Relaxed structures from a DFT study of rutile TiO2 with 1 Zr for Ti in 8 formula units; (110) film at -2% biaxial strain

They can include metastable forms, forms that only their symmetry keeps from distorting, and reference structures, such as a clean host or a free molecule. Many lattices were held, and may come from another functional. Learned potentials proposed many of the starting structures, and made any amorphous part.

A crystal, started in the rutile structure (Ti7ZrO16), loosely relaxed in PBEsol while clamped as a (110) film:
{"group": "C2/m", "cell": {"a": 13.412, "b": 6.467, "c": 6.591, "beta": 119.4}, "sites": [["O", "4g", 0, 0.1871, 0], ["O", "4h", 0, 0.3054, 0.5], ["O", "4i", 0.122, 0, 0.819], ["O", "4i", 0.1233, 0, 0.4285], ["O", "4i", 0.1344, 0.5, 0.9312], ["O", "4i", 0.1351, 0.5, 0.3362], ["O", "8j", 0.2491, 0.1963, 0.2491], ["Ti", "2c", 0, 0, 0.5], ["Ti", "4i", 0.1259, 0.5, 0.6159], ["Ti", "4i", 0.1267, 0, 0.1393], ["Ti", "4i", 0.2451, 0, 0.7592], ["Zr", "2b", 0, 0.5, 0]]}

A crystal, started in the rutile structure (Ti7ZrO16), relaxed in PBEsol while clamped as a (110) film:
{"group": "Imm2", "cell": {"a": 6.467, "b": 11.685, "c": 6.593}, "sites": [["O", "4c", 0.1875, 0, 0.9814], ["O", "4c", 0.1942, 0.5, 0.9779], ["O", "4d", 0, 0.1218, 0.6759], ["O", "4d", 0, 0.124, 0.2844], ["O", "4d", 0, 0.3607, 0.6882], ["O", "4d", 0, 0.3691, 0.2849], ["O", "8e", 0.1961, 0.2492, 0.9834], ["Ti", "2a", 0, 0, 0.4632], ["Ti", "4d", 0, 0.1266, 0.9651], ["Ti", "4d", 0, 0.2456, 0.4809], ["Ti", "4d", 0, 0.3739, 0.9955], ["Zr", "2b", 0, 0.5, 0.5082]]}

A crystal, started in the rutile structure (Ti7ZrO16), relaxed in r2SCAN+rVV10 while clamped as a (110) film:
{"group": "Imm2", "cell": {"a": 6.448, "b": 11.729, "c": 6.578}, "sites": [["O", "4c", 0.1872, 0, 0.981], ["O", "4c", 0.1943, 0.5, 0.9783], ["O", "4d", 0, 0.1221, 0.6761], ["O", "4d", 0, 0.1238, 0.2843], ["O", "4d", 0, 0.3614, 0.6883], ["O", "4d", 0, 0.3686, 0.284], ["O", "8e", 0.1964, 0.2491, 0.9834], ["Ti", "2a", 0, 0, 0.4653], ["Ti", "4d", 0, 0.1266, 0.9673], ["Ti", "4d", 0, 0.2455, 0.481], ["Ti", "4d", 0, 0.3738, 0.9938], ["Zr", "2b", 0, 0.5, 0.5056]]}

A crystal, started in the rutile structure (Ti7ZrO16), relaxed in LDA while clamped as a (110) film:
{"group": "Imm2", "cell": {"a": 6.389, "b": 11.604, "c": 6.531}, "sites": [["O", "4c", 0.1877, 0, 0.9802], ["O", "4c", 0.1945, 0.5, 0.9759], ["O", "4d", 0, 0.1214, 0.6753], ["O", "4d", 0, 0.124, 0.2821], ["O", "4d", 0, 0.3593, 0.6898], ["O", "4d", 0, 0.3698, 0.2853], ["O", "8e", 0.1967, 0.2493, 0.9834], ["Ti", "2a", 0, 0, 0.4644], ["Ti", "4d", 0, 0.1267, 0.9664], ["Ti", "4d", 0, 0.2453, 0.4796], ["Ti", "4d", 0, 0.3739, 0.9961], ["Zr", "2b", 0, 0.5, 0.5131]]}
